Relaxed point defects in Se2NaTa (P63/mmc)

Each is one defect in a periodic cell, named by the atoms that it adds and removes. Nearby atoms may have rearranged, and its site needn't be the most stable one. Unless it was free, the lattice is the bulk crystal's, which may come from another functional.

One interstitial He atom (HeNa6Se12Ta6), relaxed in r2SCAN with the lattice free:
25
Lattice="-5.3149 -3.0686 0 5.3149 -3.0686 0 0 -0.0001 15.0657" pbc="T T T"
Na -1.705 -3.108 0.016
Na 1.771 -2.992 0.016
Na -0.067 -0.04 0.016
Se -3.543 -2.047 2.203
Se 0 -2.047 2.157
Se 3.543 -2.047 2.157
Ta -0.003 -4.091 3.813
Ta -1.769 -1.022 3.813
Ta 1.771 -1.027 3.813
Se -3.543 -2.047 5.458
Se 0 -2.047 5.451
Se 3.543 -2.047 5.451
Na -1.771 -3.07 7.528
Na 1.771 -3.068 7.528
Na -0.001 -0.002 7.528
Se -3.543 -4.089 9.601
Se 0.003 -4.094 9.601
Se -1.775 -1.026 9.601
Ta 0 -2.047 11.236
Ta 3.543 -2.047 11.236
Ta -3.543 -2.047 11.251
Se -0.018 -4.082 12.881
Se -1.754 -1.014 12.881
Se 1.771 -1.044 12.881
He -3.543 -2.047 14.578
